Relaxed structures: Fm-3m Au(110) on F-43m Li2AgSb(110)

11 cells of Au(110) on 4 of Li2AgSb(110), with [3-3-2] along [1-10]; the film is strained by −3.5% and −3.5% in the plane and +5.8% along its normal. The learned potential PET-MAD placed the film on the substrate, for up to three pairs of terminations. DFT then relaxed up to 6 Å on each side of the interface, with the rest of the substrate held and the rest of the film rigid, and the same atoms of each slab alone.

The interface (Ag40Au88Li80Sb40), relaxed in r2SCAN+rVV10:
248
Lattice="9.3098 0 0 0 13.166 0 0 0 48" pbc="T T F"
Sb 0.001 4.939 6.998
Sb 4.656 4.939 6.998
Sb 0.001 11.522 6.998
Sb 4.656 11.522 6.998
Li 2.329 3.525 7.095
Li 6.984 3.525 7.095
Li 2.329 10.108 7.095
Li 6.984 10.108 7.095
Li 0.003 1.508 7.33
Li 4.658 1.508 7.33
Li 0.003 8.091 7.33
Li 4.658 8.091 7.33
Ag 2.329 6.361 7.429
Ag 6.984 6.361 7.429
Ag 2.329 12.944 7.429
Ag 6.984 12.944 7.429
Sb 2.326 1.697 9.417
Sb 6.981 1.697 9.417
Ag 0 3.368 9.425
Ag 4.654 3.368 9.425
Li 0.004 6.456 9.448
Li 4.658 6.456 9.448
Sb 2.326 8.28 9.417
Sb 6.981 8.28 9.417
Ag 0 9.951 9.425
Ag 4.654 9.951 9.425
Li 0.004 13.039 9.448
Li 4.658 13.039 9.448
Li 2.328 4.828 9.586
Li 6.983 4.828 9.586
Li 2.328 11.411 9.586
Li 6.983 11.411 9.586
Ag 2.327 0 11.786
Ag 6.982 0 11.786
Li 0 1.646 11.786
Li 4.655 1.646 11.786
Li 2.327 3.292 11.786
Li 6.982 3.292 11.786
Sb 0 4.937 11.786
Sb 4.655 4.937 11.786
Ag 2.327 6.583 11.786
Ag 6.982 6.583 11.786
Li 0 8.229 11.786
Li 4.655 8.229 11.786
Li 2.327 9.875 11.786
Li 6.982 9.875 11.786
Sb 0 11.52 11.786
Sb 4.655 11.52 11.786
Li 0 0 14.113
Li 4.655 0 14.113
Sb 2.327 1.646 14.113
Sb 6.982 1.646 14.113
Ag 0 3.292 14.113
Ag 4.655 3.292 14.113
Li 2.327 4.937 14.113
Li 6.982 4.937 14.113
Li 0 6.583 14.113
Li 4.655 6.583 14.113
Sb 2.327 8.229 14.113
Sb 6.982 8.229 14.113
Ag 0 9.875 14.113
Ag 4.655 9.875 14.113
Li 2.327 11.52 14.113
Li 6.982 11.52 14.113
Ag 2.327 0 16.441
Ag 6.982 0 16.441
Li 0 1.646 16.441
Li 4.655 1.646 16.441
Li 2.327 3.292 16.441
Li 6.982 3.292 16.441
Sb 0 4.937 16.441
Sb 4.655 4.937 16.441
Ag 2.327 6.583 16.441
Ag 6.982 6.583 16.441
Li 0 8.229 16.441
Li 4.655 8.229 16.441
Li 2.327 9.875 16.441
Li 6.982 9.875 16.441
Sb 0 11.52 16.441
Sb 4.655 11.52 16.441
Li 0 0 18.768
Li 4.655 0 18.768
Sb 2.327 1.646 18.768
Sb 6.982 1.646 18.768
Ag 0 3.292 18.768
Ag 4.655 3.292 18.768
Li 2.327 4.937 18.768
Li 6.982 4.937 18.768
Li 0 6.583 18.768
Li 4.655 6.583 18.768
Sb 2.327 8.229 18.768
Sb 6.982 8.229 18.768
Ag 0 9.875 18.768
Ag 4.655 9.875 18.768
Li 2.327 11.52 18.768
Li 6.982 11.52 18.768
Ag 2.327 0 21.096
Ag 6.982 0 21.096
Li 0 1.646 21.096
Li 4.655 1.646 21.096
Li 2.327 3.292 21.096
Li 6.982 3.292 21.096
Sb 0 4.937 21.096
Sb 4.655 4.937 21.096
Ag 2.327 6.583 21.096
Ag 6.982 6.583 21.096
Li 0 8.229 21.096
Li 4.655 8.229 21.096
Li 2.327 9.875 21.096
Li 6.982 9.875 21.096
Sb 0 11.52 21.096
Sb 4.655 11.52 21.096
Li 0 0 23.423
Li 4.655 0 23.423
Sb 2.327 1.646 23.423
Sb 6.982 1.646 23.423
Ag 0 3.292 23.423
Ag 4.655 3.292 23.423
Li 2.327 4.937 23.423
Li 6.982 4.937 23.423
Li 0 6.583 23.423
Li 4.655 6.583 23.423
Sb 2.327 8.229 23.423
Sb 6.982 8.229 23.423
Ag 0 9.875 23.423
Ag 4.655 9.875 23.423
Li 2.327 11.52 23.423
Li 6.982 11.52 23.423
Li 6.862 3.22 25.604
Ag 2.304 13.086 25.559
Sb 9.234 4.924 25.744
Sb 4.636 5.011 25.735
Ag 2.263 6.497 25.679
Ag 6.964 6.557 25.729
Li 9.271 8.206 25.709
Li 6.965 10.022 25.667
Sb 0.021 11.561 25.717
Ag 6.984 13.066 25.72
Li 2.313 3.405 25.83
Sb 4.623 11.489 25.808
Li 4.62 1.277 25.941
Li 2.337 9.881 25.859
Li 9.273 1.578 26.007
Li 4.645 8.052 26.102
Ag 4.565 3.178 27.745
Sb 2.153 1.619 27.93
Sb 7.011 1.659 27.925
Li 6.887 4.561 27.867
Sb 7.077 8.505 27.859
Ag 0.292 9.908 27.869
Li 2.913 12.108 28.013
Li 9.018 6.545 28.102
Sb 2.222 7.971 28.063
Ag 0.029 3.558 28.232
Ag 4.362 9.816 28.267
Li 6.657 11.403 28.488
Li 2.908 5.147 28.707
Li 0.112 12.58 28.861
Li 5.702 6.522 29.153
Li 4.608 1.107 29.29
Au 1.981 10.921 30.075
Au 7.037 0.277 30.218
Au 0.321 1.666 30.245
Au 5.453 4.053 30.222
Au 7.956 5.182 30.162
Au 1.125 6.386 30.245
Au 4.552 11.938 30.16
Au 2.893 2.906 30.253
Au 3.651 7.612 30.35
Au 6.132 8.926 30.37
Au 8.684 10.059 30.403
Au 2.517 0.291 31.581
Au 9.259 12.419 31.697
Au 4.977 1.561 31.824
Au 7.502 2.778 31.772
Au 0.718 4.042 31.757
Au 3.285 5.182 31.787
Au 5.805 6.385 31.816
Au 8.305 7.571 31.794
Au 1.491 8.761 31.906
Au 6.632 11.248 31.918
Au 4.027 9.924 31.979
Au 0.334 1.578 33.253
Au 2.837 2.757 33.277
Au 7.087 0.424 33.364
Au 5.393 3.962 33.365
Au 7.9 5.171 33.364
Au 1.121 6.352 33.38
Au 3.666 7.517 33.399
Au 6.223 8.766 33.377
Au 8.735 10 33.404
Au 1.951 11.216 33.372
Au 4.494 12.395 33.394
Au 2.389 0.425 34.887
Au 4.938 1.598 34.911
Au 7.503 2.774 34.901
Au 0.718 3.945 34.864
Au 3.249 5.137 34.888
Au 5.787 6.365 34.911
Au 8.324 7.567 34.908
Au 1.553 8.768 34.913
Au 4.09 9.967 34.919
Au 6.629 11.179 34.914
Au 9.174 12.393 34.888
Au 7.058 0.389 36.444
Au 0.287 1.586 36.444
Au 2.826 2.783 36.444
Au 5.365 3.98 36.444
Au 7.904 5.177 36.444
Au 1.134 6.374 36.444
Au 3.673 7.571 36.444
Au 6.212 8.768 36.444
Au 8.751 9.964 36.444
Au 1.98 11.161 36.444
Au 4.519 12.358 36.444
Au 2.404 0.39 37.975
Au 4.943 1.586 37.975
Au 7.482 2.783 37.975
Au 0.712 3.98 37.975
Au 3.251 5.177 37.975
Au 5.79 6.374 37.975
Au 8.329 7.571 37.975
Au 1.558 8.768 37.975
Au 4.097 9.965 37.975
Au 6.636 11.162 37.975
Au 9.175 12.359 37.975
Au 7.059 0.387 39.59
Au 0.288 1.584 39.59
Au 2.827 2.781 39.59
Au 5.366 3.978 39.59
Au 7.905 5.175 39.59
Au 1.134 6.372 39.59
Au 3.673 7.568 39.59
Au 6.212 8.765 39.59
Au 8.751 9.962 39.59
Au 1.98 11.159 39.59
Au 4.519 12.356 39.59
Au 2.404 0.387 41.011
Au 4.942 1.584 41.011
Au 7.481 2.781 41.011
Au 0.711 3.978 41.011
Au 3.25 5.175 41.011
Au 5.789 6.372 41.011
Au 8.328 7.569 41.011
Au 1.557 8.765 41.011
Au 4.096 9.962 41.011
Au 6.635 11.159 41.011
Au 9.174 12.356 41.011

The strained slab of Fm-3m Au(110) alone (Au88), relaxed in r2SCAN+rVV10:
88
Lattice="9.3098 0 0 0 13.166 0 0 0 24" pbc="T T F"
Au 7.045 0.394 6.701
Au 0.274 1.591 6.701
Au 2.813 2.787 6.701
Au 5.352 3.984 6.701
Au 7.891 5.181 6.701
Au 1.12 6.378 6.701
Au 3.659 7.575 6.701
Au 6.198 8.772 6.701
Au 8.738 9.969 6.701
Au 1.967 11.166 6.701
Au 4.506 12.363 6.701
Au 2.39 0.394 8.108
Au 4.929 1.591 8.108
Au 7.468 2.788 8.108
Au 0.697 3.984 8.108
Au 3.236 5.181 8.108
Au 5.775 6.378 8.108
Au 8.314 7.575 8.108
Au 1.544 8.772 8.108
Au 4.082 9.969 8.108
Au 6.622 11.166 8.108
Au 9.161 12.363 8.108
Au 7.044 0.394 9.718
Au 0.274 1.591 9.718
Au 2.813 2.788 9.718
Au 5.352 3.985 9.718
Au 7.891 5.181 9.718
Au 1.12 6.378 9.718
Au 3.659 7.575 9.718
Au 6.198 8.772 9.718
Au 8.737 9.969 9.718
Au 1.966 11.166 9.718
Au 4.505 12.363 9.718
Au 2.39 0.394 11.219
Au 4.929 1.591 11.219
Au 7.468 2.788 11.219
Au 0.697 3.985 11.219
Au 3.236 5.182 11.219
Au 5.775 6.378 11.219
Au 8.314 7.575 11.219
Au 1.543 8.772 11.219
Au 4.082 9.969 11.219
Au 6.621 11.166 11.219
Au 9.16 12.363 11.219
Au 7.045 0.394 12.782
Au 0.274 1.591 12.782
Au 2.813 2.788 12.782
Au 5.352 3.985 12.782
Au 7.891 5.182 12.782
Au 1.12 6.379 12.782
Au 3.659 7.576 12.782
Au 6.198 8.773 12.782
Au 8.738 9.969 12.782
Au 1.967 11.166 12.782
Au 4.506 12.363 12.782
Au 2.391 0.394 14.313
Au 4.93 1.591 14.313
Au 7.469 2.788 14.313
Au 0.698 3.985 14.313
Au 3.237 5.182 14.313
Au 5.777 6.379 14.313
Au 8.316 7.576 14.313
Au 1.545 8.773 14.313
Au 4.084 9.97 14.313
Au 6.623 11.167 14.313
Au 9.162 12.364 14.313
Au 7.045 0.392 15.927
Au 0.275 1.589 15.927
Au 2.813 2.786 15.927
Au 5.353 3.983 15.927
Au 7.892 5.179 15.927
Au 1.121 6.376 15.927
Au 3.66 7.573 15.927
Au 6.199 8.77 15.927
Au 8.738 9.967 15.927
Au 1.967 11.164 15.927
Au 4.506 12.361 15.927
Au 2.39 0.392 17.349
Au 4.929 1.589 17.349
Au 7.468 2.786 17.349
Au 0.698 3.983 17.349
Au 3.237 5.18 17.349
Au 5.776 6.377 17.349
Au 8.315 7.573 17.349
Au 1.544 8.77 17.349
Au 4.083 9.967 17.349
Au 6.622 11.164 17.349
Au 9.161 12.361 17.349
